Relaxed structures: R-3m PdCoO2(0001) on P63/mmc Pr(0001)

7 cells of PdCoO2(0001) on 4 of Pr(0001), with [5-4-10] along [11-20]; the film is strained by +0.0% and +0.0% in the plane and +0.2% along its normal. The learned potential PET-MAD placed the film on the substrate, for up to three pairs of terminations. DFT then relaxed up to 6 Å on each side of the interface, with the rest of the substrate held and the rest of the film rigid, and the same atoms of each slab alone.

The strained slab of R-3m PdCoO2(0001) alone (14 Co, 28 O and 14 Pd atoms), relaxed in r2SCAN+rVV10:
56
Lattice="7.4543 0 0 -3.7272 6.4556 0 0 0 23.04" pbc="T T F"
O 5.434 0.214 6.605
O 0.642 1.137 6.605
O 3.304 2.059 6.605
O -1.488 2.981 6.605
O 1.175 3.903 6.605
O 3.837 4.826 6.605
O -0.956 5.748 6.605
Co 2.24 0.83 7.484
Co 4.902 1.751 7.484
Co 0.11 2.674 7.484
Co 2.772 3.596 7.485
Co -2.02 4.518 7.485
Co 0.642 5.44 7.484
Co 3.304 6.363 7.484
O 3.837 0.522 8.47
O 6.499 1.444 8.47
O 1.707 2.366 8.47
O 4.369 3.288 8.47
O -0.423 4.211 8.47
O 2.239 5.133 8.47
O -2.553 6.055 8.47
Pd 3.837 0.521 10.448
Pd 6.499 1.444 10.448
Pd 1.707 2.366 10.448
Pd 4.37 3.288 10.448
Pd -0.423 4.21 10.448
Pd 2.24 5.133 10.448
Pd -2.552 6.055 10.448
O 3.837 0.521 12.449
O 6.499 1.443 12.449
O 1.707 2.365 12.449
O 4.369 3.288 12.449
O -0.423 4.21 12.449
O 2.239 5.132 12.449
O -2.553 6.054 12.449
Co 5.434 0.214 13.404
Co 0.641 1.136 13.404
Co 3.304 2.058 13.404
Co -1.488 2.981 13.404
Co 1.174 3.903 13.404
Co 3.836 4.825 13.404
Co -0.956 5.747 13.404
O 2.239 0.829 14.342
O 4.901 1.751 14.342
O 0.109 2.673 14.342
O 2.772 3.596 14.342
O -2.021 4.518 14.342
O 0.642 5.44 14.342
O 3.304 6.362 14.342
Pd 2.251 0.841 16.407
Pd 4.914 1.763 16.407
Pd 0.122 2.685 16.407
Pd 2.784 3.607 16.407
Pd -2.008 4.529 16.407
Pd 0.654 5.452 16.407
Pd 3.316 6.374 16.407

The interface (14 Co, 28 O, 14 Pd and 16 Pr atoms), relaxed in r2SCAN+rVV10:
72
Lattice="7.4543 0 0 -3.7272 6.4556 0 0 0 34.56" pbc="T T F"
Pr 0.005 2.146 6.886
Pr 3.732 2.146 6.886
Pr -1.859 5.374 6.886
Pr 1.869 5.374 6.886
Pr -1.854 3.219 9.672
Pr 1.873 3.219 9.672
Pr -3.718 6.447 9.672
Pr 0.01 6.447 9.672
Pr -0.011 2.091 12.639
Pr 3.745 2.097 12.633
Pr 1.85 5.342 12.638
Pr -1.859 5.321 12.768
Pr 5.577 1.009 15.685
Pr 1.83 0.982 15.832
Pr -0.039 4.236 15.838
Pr 3.7 4.214 15.836
Pd 0.537 2.137 17.969
Pd 3.283 2.527 17.969
Pd -1.697 3.689 17.975
Pd 1.586 4.702 17.98
Pd 4.047 5.881 17.975
Pd -0.672 6.254 17.979
Pd 5.519 0.965 18.222
O 2.868 0.038 20.171
O 0.724 1.9 20.165
O 3.387 2.808 20.167
O -1.415 3.734 20.171
O 1.269 4.66 20.169
O 3.927 5.594 20.169
O 5.522 0.97 20.271
Co 2.324 1.584 21.122
Co 0.195 3.431 21.122
Co 2.861 4.352 21.124
Co -1.934 5.275 21.132
Co -0.323 0.664 21.154
Co 4.981 2.517 21.154
Co 0.723 6.186 21.156
O 1.272 0.357 22.097
O 3.909 1.278 22.105
O -0.864 2.211 22.105
O 1.793 3.122 22.09
O 4.45 4.052 22.096
O -0.341 4.956 22.096
O 2.333 5.88 22.105
Pd 1.26 0.357 24.09
Pd 3.922 1.279 24.09
Pd -0.87 2.202 24.09
Pd 1.792 3.124 24.09
Pd 4.454 4.046 24.09
Pd -0.338 4.968 24.09
Pd 2.324 5.891 24.09
O 1.258 0.36 26.054
O 3.92 1.282 26.054
O -0.872 2.204 26.054
O 1.79 3.126 26.054
O 4.453 4.049 26.054
O -0.339 4.971 26.054
O 2.323 5.893 26.054
Co 2.856 0.053 27.039
Co 5.518 0.976 27.039
Co 0.726 1.898 27.039
Co 3.388 2.82 27.039
Co -1.404 3.742 27.039
Co 1.258 4.665 27.039
Co 3.92 5.587 27.039
O -0.339 0.669 27.904
O 2.324 1.591 27.904
O 4.986 2.514 27.904
O 0.194 3.436 27.904
O 2.856 4.358 27.904
O -1.936 5.28 27.904
O 0.726 6.203 27.904

The strained slab of R-3m PdCoO2(0001) alone (14 Co, 28 O and 14 Pd atoms), relaxed in r2SCAN+rVV10:
56
Lattice="7.4543 0 0 -3.7272 6.4556 0 0 0 23.04" pbc="T T F"
Pd 4.821 0.827 6.621
Pd 0.029 1.749 6.621
Pd 2.691 2.671 6.62
Pd 5.354 3.594 6.621
Pd 0.562 4.516 6.621
Pd 3.224 5.438 6.621
Pd -1.568 6.36 6.621
O 4.817 0.821 8.67
O 0.024 1.743 8.67
O 2.687 2.665 8.669
O 5.349 3.587 8.67
O 0.557 4.51 8.67
O 3.219 5.432 8.67
O -1.573 6.354 8.67
Co 6.414 0.513 9.627
Co 1.621 1.436 9.627
Co 4.284 2.358 9.627
Co -0.508 3.28 9.627
Co 2.154 4.202 9.627
Co -2.638 5.124 9.627
Co 0.025 6.047 9.627
O 0.557 0.206 10.59
O 3.219 1.128 10.59
O 5.882 2.05 10.59
O 1.089 2.972 10.59
O 3.752 3.895 10.59
O -1.04 4.817 10.59
O 1.622 5.739 10.59
Pd 0.556 0.207 12.591
Pd 3.218 1.129 12.591
Pd 5.881 2.052 12.591
Pd 1.089 2.974 12.591
Pd 3.751 3.896 12.591
Pd -1.041 4.819 12.591
Pd 1.621 5.741 12.591
O 0.555 0.21 14.555
O 3.217 1.132 14.555
O 5.879 2.054 14.555
O 1.087 2.977 14.555
O 3.749 3.899 14.555
O -1.043 4.821 14.555
O 1.62 5.743 14.555
Co 4.814 0.826 15.54
Co 0.022 1.748 15.54
Co 2.684 2.67 15.54
Co 5.347 3.593 15.54
Co 0.555 4.515 15.54
Co 3.217 5.437 15.54
Co -1.575 6.359 15.54
O 6.412 0.519 16.405
O 1.62 1.442 16.405
O 4.282 2.364 16.405
O -0.51 3.286 16.405
O 2.153 4.208 16.405
O -2.639 5.131 16.405
O 0.023 6.053 16.405
